Relaxed structures: amorphous Sn57Ga32Zn11 oxide

A learned potential made each cell by melting and quenching, and DFT then relaxed it at 0 K.

A cell of the glass, with its volume free (Ga12O64Sn21Zn4), relaxed in r2SCAN+rVV10:
101
Lattice="10.7883 0 0 0 10.7883 0 0 0 10.7883" pbc="T T T"
O 8.656 1.956 0.063
O 0.226 4.069 0.094
O 4.319 6.736 0.128
O 5.018 9.331 0.124
Sn 6.827 2.902 0.484
O 9.491 9.197 0.55
O 1.465 7.369 0.675
Sn 8.234 0.014 0.834
O 3.755 0.745 0.761
O 9.819 6.199 0.823
Sn 3.265 8.372 0.754
O 5.469 4.375 0.975
O 6.409 0.968 1.133
O 3.025 3.868 1.092
O 1.23 1.726 1.208
Zn 5.847 6.344 1.263
O 1.484 9.887 1.39
Ga 1.275 3.503 1.514
Sn 8.518 7.654 1.462
O 7.496 9.284 2.114
O 7.646 3.358 2.23
O 9.385 0.791 2.359
Sn 0.626 0.434 2.63
Ga 10.467 5.8 2.552
O 7.252 6.406 2.576
O 3.977 8.916 2.599
Sn 4.217 0.341 2.734
Sn 4.341 4.017 2.674
O 4.123 6.096 2.722
O 1.168 4.804 2.859
O 4.948 2.167 3.102
Ga 9.202 2.562 3.068
O 9.883 7.474 3.088
O 9.478 4.503 3.422
O 0.275 2.314 3.592
O 2.404 0.465 3.738
Sn 7.503 4.767 3.745
Zn 6.767 9.223 3.895
O 3.032 3.688 4.14
Sn 4.011 7.454 4.114
O 5.564 10.673 4.129
O 0.103 9.981 4.162
O 5.609 4.425 4.327
O 8.093 2.518 4.594
Ga 9.8 8.536 4.577
Zn 6.43 1.46 4.77
Sn 1.162 3.708 4.856
O 2.423 8.351 4.913
O 5.703 7.835 4.982
O 8.116 8.733 5.21
O 8.117 5.796 5.352
Sn 1.585 10.435 5.491
Ga 4.135 4.055 5.628
O 0.661 5.579 5.635
O 3.594 5.87 5.9
O 10.292 3.511 5.962
Ga 1.574 7.107 6.015
O 10.743 8.044 6.084
O 0.216 1.004 6.246
O 3.374 0.091 6.391
Sn 9.092 1.98 6.377
Sn 7.11 7.288 6.366
O 7.394 0.972 6.523
O 2.547 3.187 6.49
Sn 9.57 5.212 6.728
O 5.135 2.909 6.818
O 8.118 3.732 7.265
O 5.99 5.842 7.376
O 8.8 6.894 7.535
O 1.33 9.828 7.455
Sn 3.557 1.765 7.594
O 2.403 7.512 7.588
Ga 9.966 8.357 7.771
O 6.936 8.711 7.763
Sn 3.9 6.191 7.938
O 9.488 10.075 7.896
Zn 7.619 10.53 7.91
Sn 3.204 9.432 8.095
Ga 0.206 0.453 8.207
Sn 6.374 3.901 8.248
O 9.821 1.958 8.309
O 4.608 8.004 8.496
O 4.524 0.179 8.637
O 10.346 4.943 8.612
O 2.127 1.534 8.943
O 4.57 4.552 8.971
O 0.047 7.817 9.297
O 2.365 5.526 9.391
O 5.854 2.282 9.584
Sn 6.254 8.452 9.616
Sn 9.539 3.36 9.654
O 7.681 4.227 9.881
O 7.153 10.331 9.855
O 0.31 0.071 10.028
O 2.482 9.43 9.97
Sn 0.547 6.044 10.106
Ga 5.303 0.437 10.38
Ga 2.041 0.633 10.647
Ga 3.73 4.966 10.598
O 7.201 7.175 10.747
Ga 0.483 9.083 10.688

A cell of the glass, with its volume free (Ga12O64Sn21Zn4), relaxed in r2SCAN+rVV10:
101
Lattice="10.6781 0 0 0 10.6781 0 0 0 10.6781" pbc="T T T"
Ga 4.757 10.227 0.252
O 8.245 2.09 0.373
O 6.926 4.964 0.455
O 3.036 8.157 0.495
O 9.844 4.258 0.608
Sn 8.658 6.005 0.802
Sn 1.748 9.693 0.891
Sn 10.116 2.114 1.032
Sn 9.183 9.334 1.122
O 8.007 7.795 1.231
O 5.217 3.171 1.327
O 5.428 8.965 1.424
O 3.328 0.292 1.477
Sn 3.279 2.798 1.502
O 0.208 0.222 1.595
Zn 6.715 1.705 1.594
O 1.214 2.853 1.632
Sn 0.814 4.849 1.769
O 10.598 6.629 1.911
O 7.905 10.589 2.005
Ga 6.273 4.396 2.241
O 2.808 4.778 2.301
Zn 3.865 8.115 2.288
O 7.919 5.351 2.642
O 1.997 8.73 2.74
O 5.504 0.839 3.027
Sn 6.497 9.681 3.004
O 9.696 1.747 3.103
O 9.914 9.09 3.103
O 7.127 2.905 3.322
O 3.199 2.291 3.434
O 10.286 4.312 3.461
O 5.313 5.395 3.484
Ga 10.473 0.145 3.614
Sn 0.531 7.615 3.589
Sn 3.625 0.341 3.779
O 6.766 7.946 3.92
O 4.511 9.186 3.903
Ga 8.897 3.099 4.079
Sn 3.444 5.15 4.22
O 1.426 5.881 4.352
Sn 7.689 6.222 4.355
O 1.625 0.422 4.462
Ga 6.264 1.738 4.682
Zn 1.698 2.513 4.7
O 9.572 6.896 4.835
O 7.058 10.587 4.805
O 3.697 6.903 5.114
Ga 5.259 7.849 5.102
Ga 10.622 4.985 5.242
O 8.496 4.594 5.364
O 4.592 0.931 5.519
O 1.003 8.316 5.482
O 10.045 10.491 5.477
O 3.025 3.781 5.612
O 8.152 2.068 5.714
O 0.163 3.123 5.666
O 5.864 3.205 5.933
O 6.404 6.425 5.861
Ga 1.208 10.238 6.245
Sn 8.25 0.059 6.37
Zn 2.647 7.65 6.572
O 2.94 9.614 6.629
Sn 10.144 7.732 6.687
Ga 4.247 3.021 6.832
O 5.449 8.639 6.786
Sn 7.583 3.653 6.983
O 8.33 8.531 7.031
O 10.672 5.868 7.074
Sn 4.61 10.473 7.347
Ga 10.653 2.49 7.424
O 1.117 1.037 7.491
Sn 6.814 7.326 7.615
O 6.631 0.272 7.691
O 0.317 9.169 7.741
O 3.775 1.568 7.944
O 9.175 0.948 7.951
O 7.199 5.353 8.038
O 9.35 3.634 8.069
O 4.34 4.338 8.152
O 2.73 6.728 8.233
O 1.355 3.672 8.313
O 6.718 2.916 8.714
Ga 2.188 1.68 9.07
Sn 10.546 4.982 9.063
O 4.447 9.504 9.225
Sn 10.576 10.468 9.177
Ga 2.819 4.647 9.311
O 5.908 7.099 9.321
Sn 7.501 1.139 9.401
Sn 5.849 4.737 9.494
O 9.293 6.406 9.602
Sn 3.945 7.491 9.567
O 1.948 10.586 9.744
O 0.16 1.732 9.838
O 8.683 10.191 9.976
O 3.053 2.88 10.216
O 1.386 5.318 10.397
O 4.161 5.568 10.379
O 5.922 0.864 10.594
O 0.125 8.891 10.642

A cell of the glass, with its volume free (Ga12O64Sn21Zn4), relaxed in r2SCAN+rVV10:
101
Lattice="10.7258 0 0 0 10.7258 0 0 0 10.7258" pbc="T T T"
Sn 10.081 8.254 0.191
O 2.449 1.641 0.251
O 8.579 1.965 0.324
O 7.245 6.137 0.308
O 5.767 3.801 0.521
O 8.225 9.214 0.529
O 3.804 5.95 0.632
Sn 0.627 5.34 0.655
O 5.919 1.032 1.107
O 9.874 6.496 1.373
O 5.835 8.935 1.386
Ga 7.079 10.327 1.495
Ga 6.77 4.926 1.592
O 2.795 8.402 1.554
O 3.339 3.636 1.729
O 0.347 3.692 1.791
O 0.151 9.025 1.862
O 0.141 1.132 2.046
Sn 1.861 2.273 2.029
Sn 9.382 2.542 2.037
O 8.301 4.208 2.29
O 1.702 6.105 2.435
O 8.162 0.505 2.708
O 3.254 0.83 2.722
Ga 5.04 1.264 2.738
Sn 4.249 9.059 2.659
Sn 3.566 5.389 2.764
O 5.598 5.295 2.913
Ga 1.28 7.961 2.883
Zn 10.041 10.342 2.908
Zn 9.232 5.9 3.116
O 7.696 7.128 3.36
O 4.39 7.34 3.731
O 5.36 10.3 3.735
O 6.143 2.186 3.867
O 2.501 9.299 3.968
O 1.726 2.396 4.08
O 9.41 2.379 4.15
O 0.006 7.699 4.25
Ga 2.403 0.516 4.477
O 3.825 4.307 4.503
Sn 6.157 6.517 4.539
Zn 8.565 8.306 4.618
Sn 7.848 1.077 4.667
O 9.317 10.139 4.727
O 9.797 5.218 4.896
Ga 5.497 3.488 5.009
Ga 0.278 2.335 5.2
O 6.886 4.735 5.169
O 2.17 6.214 5.292
Zn 3.102 7.886 5.34
O 0.827 0.579 5.554
O 3.795 0.924 5.596
Ga 5.111 10.34 5.822
O 6.973 10.403 5.792
Sn 0.273 6.545 5.938
O 7.038 7.697 5.867
Sn 8.573 4.079 6.093
O 7.583 2.349 6.182
O 4.707 6.219 6.155
Sn 10.445 9.877 6.438
Sn 3.17 4.806 6.531
O 9.6 7.987 6.588
O 4.206 8.892 6.6
O 10.312 3.135 6.712
O 4.777 3.361 6.67
O 1.336 8.765 6.719
O 2.299 3.1 7.359
O 1.109 5.407 7.409
O 8.863 5.55 7.426
Ga 8.019 7.449 7.457
O 9.184 0.145 7.611
O 5.355 0.403 7.603
Sn 3.916 1.788 7.566
Ga 7.194 10.631 7.697
Ga 2.753 9.266 7.857
O 2.425 0.45 8.006
Sn 4.878 6.921 8.004
O 2.953 7.42 8.347
O 7.139 8.896 8.365
Sn 0.641 3.728 8.452
O 4.068 5.112 8.549
O 6.736 6.425 8.499
O 7.512 3.528 8.958
O 0.148 1.882 9.214
O 7.411 0.661 9.379
O 4.597 2.42 9.424
Sn 8.265 5.285 9.402
Ga 9.288 0.879 9.501
O 8.924 7.344 9.485
Sn 1.499 0.435 9.838
O 4.972 7.975 9.769
O 2.544 9.47 9.781
O 10.098 4.604 9.86
O 10.466 10.132 9.995
O 1.863 4.275 10.092
Sn 6.562 2.272 10.201
Sn 6.904 8.015 10.26
Sn 3.877 4.121 10.362
O 1.039 7.123 10.434
Sn 3.014 7.616 10.423

A cell of the glass, with its volume free (Ga12O64Sn21Zn4), relaxed in r2SCAN+rVV10:
101
Lattice="10.814 0 0 0 10.814 0 0 0 10.814" pbc="T T T"
O 2.439 1.353 0.348
O 0.882 6.5 0.402
O 7.734 7.161 0.364
Sn 9.484 8.164 0.418
O 0.255 2.696 0.572
Sn 4.313 0.615 0.743
O 3.846 7.998 0.669
O 7.335 3.955 0.887
O 0.506 9.129 0.902
Sn 10.204 0.624 1.03
Sn 9.269 3.504 1
Sn 2.088 3.222 1.108
O 8.779 9.868 1.298
O 6.071 8.872 1.707
O 3.243 10.308 2.126
O 5.354 1.309 2.302
O 9.236 1.866 2.271
O 9.853 7.583 2.328
Sn 0.548 6.187 2.386
O 9.993 4.644 2.517
O 2.026 4.799 2.525
Sn 4.24 8.609 2.528
O 0.493 0.197 2.664
Ga 7.547 9.431 2.704
O 1.918 7.766 2.847
Ga 0.446 9.122 2.947
O 2.246 2.363 2.983
Ga 2.293 0.512 3.468
O 7.606 0.185 3.631
O 4.336 7.206 3.922
Ga 9.115 1.158 4.006
O 7.434 8.148 4.039
O 5.186 9.631 4.116
Sn 5.649 0.793 4.168
Ga 9.257 4.411 4.234
Sn 2.448 3.937 4.393
O 0.102 6.652 4.359
O 9.974 9.201 4.394
Ga 9.131 7.457 4.532
O 1.773 9.707 4.46
O 4.36 3.925 4.641
O 8.224 5.798 4.642
O 3.659 0.973 4.769
O 8.868 2.754 4.825
Sn 2.492 7.632 4.88
O 10.495 0.87 5.301
Sn 5.793 8.073 5.312
O 10.674 4.411 5.524
O 2.226 5.705 5.461
O 6.5 0.975 5.898
O 1.829 2.688 5.899
Sn 0.23 9.845 6.027
Ga 5.037 4.476 6.227
Ga 0.378 6.169 6.225
O 3.858 8.245 6.239
O 6.817 4.002 6.259
Sn 10.571 2.612 6.388
O 5.784 6.345 6.373
O 9.431 7.291 6.496
O 1.198 8.028 6.467
Zn 7.734 5.653 6.551
Sn 3.261 1.385 6.701
O 6.961 8.925 6.759
Ga 6.958 2.368 7.017
O 1.823 10.605 7.103
O 4.839 2.642 7.189
O 8.836 2.531 7.464
O 9.564 10.044 7.491
O 4.351 10.664 7.47
O 3.905 4.971 7.871
Ga 8.623 8.361 7.875
Sn 3.043 9.08 7.889
O 0.49 5.387 7.96
O 0.285 1.752 8.165
Zn 4.972 6.598 8.176
Sn 6.126 10.15 8.183
O 8.121 6.156 8.415
O 7.147 1.023 8.505
O 2.841 1.976 8.593
Sn 9.278 0.957 8.694
O 4.931 8.471 8.686
Zn 2.192 5.447 8.902
O 2.439 7.389 8.945
Ga 9.946 5.989 8.989
Sn 4.328 3.346 9.094
O 6.377 3.818 9.108
O 10.028 7.84 9.326
O 7.531 9.09 9.308
Ga 1.576 0.841 9.387
O 2.426 9.926 9.659
O 10.676 0.105 9.994
O 5.563 6.344 10.05
Sn 7.282 5.333 10.177
Zn 6.869 2.304 10.446
O 2.88 4.235 10.353
O 9.368 4.93 10.365
O 5.445 10.316 10.358
O 8.737 1.776 10.534
O 4.982 2.225 10.613
Sn 5.954 8.279 10.568
Sn 1.987 8.178 10.731

A cell of the glass, with its volume free (Ga12O64Sn21Zn4), relaxed in r2SCAN+rVV10:
101
Lattice="10.6901 0 0 0 10.6901 0 0 0 10.6901" pbc="T T T"
O 3.982 10.152 0.008
O 9.388 8.044 0.136
O 5.609 4.691 0.209
Ga 4.21 5.962 0.189
O 8.166 4.456 0.253
O 6.889 9.869 0.277
O 6.802 7.283 0.46
O 2.727 2.017 0.621
O 0.403 0.707 0.812
O 4.154 7.702 0.931
O 5.499 1.795 1.025
O 1.689 8.906 0.994
Sn 6.689 3.383 1.246
O 0.777 4.22 1.319
Zn 9.693 4.855 1.342
Ga 0.024 8.265 1.338
Ga 7.915 8.483 1.301
O 3.329 4.844 1.412
Ga 9.333 0.885 1.53
O 9.488 9.698 2.103
Sn 1.555 1.547 2.201
O 0.224 6.592 2.168
O 7.859 1.946 2.33
Sn 3.154 8.738 2.329
Zn 6.114 0.63 2.449
Sn 1.933 5.319 2.705
O 10.336 1.785 2.914
O 6.192 4.324 2.966
O 8.383 7.364 2.999
O 7.137 9.767 3.108
O 2.308 10.611 3.109
O 2.089 3.137 3.245
O 8.923 4.592 3.192
O 4.594 9.697 3.297
O 2.855 7.104 3.477
O 4.864 1.766 3.724
O 5.636 7.157 3.765
Ga 10.045 6.399 3.924
Sn 7.217 5.863 3.953
Sn 9.015 2.654 4.144
Sn 8.95 9.421 4.075
O 10.604 8.267 4.299
O 0.871 5.3 4.404
Sn 3.706 0.377 4.636
Sn 5.301 3.48 4.637
O 3.48 4.613 4.622
Sn 5.98 8.941 4.643
O 8.989 0.564 4.947
O 7.338 3.004 5.196
Sn 1.714 3.53 5.177
O 8.781 6.024 5.307
O 2.328 1.594 5.408
O 5.898 5.277 5.443
Sn 4.05 6.472 5.351
O 10.421 3.101 5.561
O 7.752 8.737 5.567
O 5.372 10.551 5.744
Ga 0.747 8.46 5.976
O 2.876 9.874 6.108
O 2.146 7.291 6.192
O 5.004 8.018 6.216
O 0.383 10.215 6.382
O 5.06 2.875 6.583
Ga 9.405 0.303 6.806
O 10.047 7.782 7.014
Ga 9.306 6.057 7.117
Sn 1.887 0.697 7.212
O 1.933 3.297 7.17
O 3.629 5.588 7.206
Sn 7.068 3.004 7.257
Ga 4.418 9.611 7.28
Zn 7.526 8.403 7.447
O 7.915 1.26 7.464
O 8.775 4.156 7.625
Sn 10.681 3.532 7.702
O 10.551 1.505 7.789
O 0.363 5.506 7.794
Ga 4.388 4.083 7.876
O 3.747 0.634 8.129
Sn 2.149 6.683 8.13
O 6.216 4.46 8.299
O 8.824 9.798 8.274
O 8.08 6.778 8.405
O 6.085 9.469 8.423
O 3.516 8.503 8.648
Zn 9.91 8.271 8.949
O 1.382 0.061 9.117
O 6.139 1.767 9.183
Sn 7.442 0.265 9.255
O 3.673 3.222 9.331
O 1.09 7.964 9.254
O 5.182 6.711 9.363
O 0.516 3.09 9.634
Ga 0.061 1.24 9.749
Sn 6.96 5.739 9.742
O 2.598 5.665 9.813
Ga 2.297 9.319 9.856
Sn 4.314 1.4 10.022
Sn 5.342 8.586 10.172
O 8.918 1.143 10.362
Sn 2.152 3.841 10.574

A cell of the glass, with its volume free (Ga12O64Sn21Zn4), relaxed in r2SCAN+rVV10:
101
Lattice="10.6951 0 0 0 10.6951 0 0 0 10.6951" pbc="T T T"
Ga 9.839 2.578 0.005
Ga 3.726 1.469 0.341
O 5.565 1.746 0.38
O 7.257 4.618 0.519
Sn 9.278 5.509 0.717
Sn 2.799 4.903 0.779
O 3.322 6.784 0.901
Sn 0.947 0.08 1.056
O 4.814 4.464 1.193
O 1.924 9.047 1.194
O 9.629 8.803 1.272
O 7.006 10.42 1.403
O 9.99 1.191 1.467
O 0.413 6.071 1.536
O 2.399 1.333 1.648
O 9.927 3.719 1.601
Sn 5.981 8.731 1.86
Sn 6.356 5.259 2.23
O 8.149 6.216 2.294
Sn 0.598 7.943 2.266
O 2.28 4.059 2.524
Sn 8.756 10.369 2.577
O 5.441 6.958 2.749
O 7.937 1.677 2.781
O 4.353 9.305 2.839
Ga 9.589 2.538 3.041
O 0.299 9.984 2.964
Zn 0.562 4.917 3.129
O 7.591 8.731 3.069
O 4.628 1.56 3.364
Sn 2.643 2.294 3.485
O 6.471 3.882 3.624
O 2.045 7.399 3.606
Ga 6.425 1.91 3.828
O 10.23 7.114 3.803
Ga 3.87 7.528 3.75
O 0.596 2.106 3.878
Ga 8.414 7.334 3.972
O 2.493 0.445 4.435
O 9.301 3.779 4.413
O 6.453 0.013 4.504
O 9.193 0.301 4.54
Sn 4.419 10.514 4.533
Sn 0.535 0.104 4.877
O 1.073 5.141 4.977
O 3.32 3.253 5.145
O 4.091 6.13 5.098
O 7.602 6.211 5.16
Ga 0.823 7.056 5.18
O 4.21 8.68 5.3
Sn 7.542 4.248 5.361
O 8.708 8.614 5.426
O 6.602 2.361 5.729
O 0.826 8.951 5.665
Ga 2.731 4.974 5.757
Zn 10.545 3.246 5.88
Sn 7.75 10.239 5.991
O 4.532 0.721 6.373
O 5.824 4.632 6.446
O 0.266 1.368 6.464
Sn 4.68 2.88 6.654
O 2.258 6.993 6.717
Sn 4.251 7.342 6.773
Zn 8.171 7.427 6.804
O 10.365 6.796 6.927
O 8.727 3.862 7.022
O 6.606 8.788 7.035
O 3.408 4.482 7.446
O 8.454 0.695 7.509
O 0.624 4.129 7.462
Sn 0.97 8.332 7.641
O 1.697 10.284 7.814
O 3.324 2.064 8.049
Zn 7.845 2.485 8.038
Sn 3.639 0.097 8.114
Ga 6.332 5.253 8.105
O 9.874 9.175 8.095
Sn 10.532 0.481 8.235
Sn 9.823 5.329 8.21
O 7.924 6.109 8.157
O 3.981 8.788 8.289
O 5.308 6.758 8.389
Sn 2.039 3.501 8.732
O 5.647 0.044 8.815
O 6.096 3.498 8.762
Ga 6.018 8.746 8.819
O 0.54 2.056 9.467
O 1.528 7.845 9.452
O 9.478 4.223 9.825
O 7.65 9.234 9.772
O 8.263 1.847 9.921
O 9.619 6.839 9.925
O 1.515 4.951 9.97
Ga 9.472 8.71 9.999
O 10.569 10.337 10.119
Sn 6.948 0.423 10.249
O 3.151 10.637 10.154
O 3.322 3.155 10.38
Sn 3.154 8.368 10.396
Ga 5.841 3.526 10.606
O 5.207 8.582 10.687
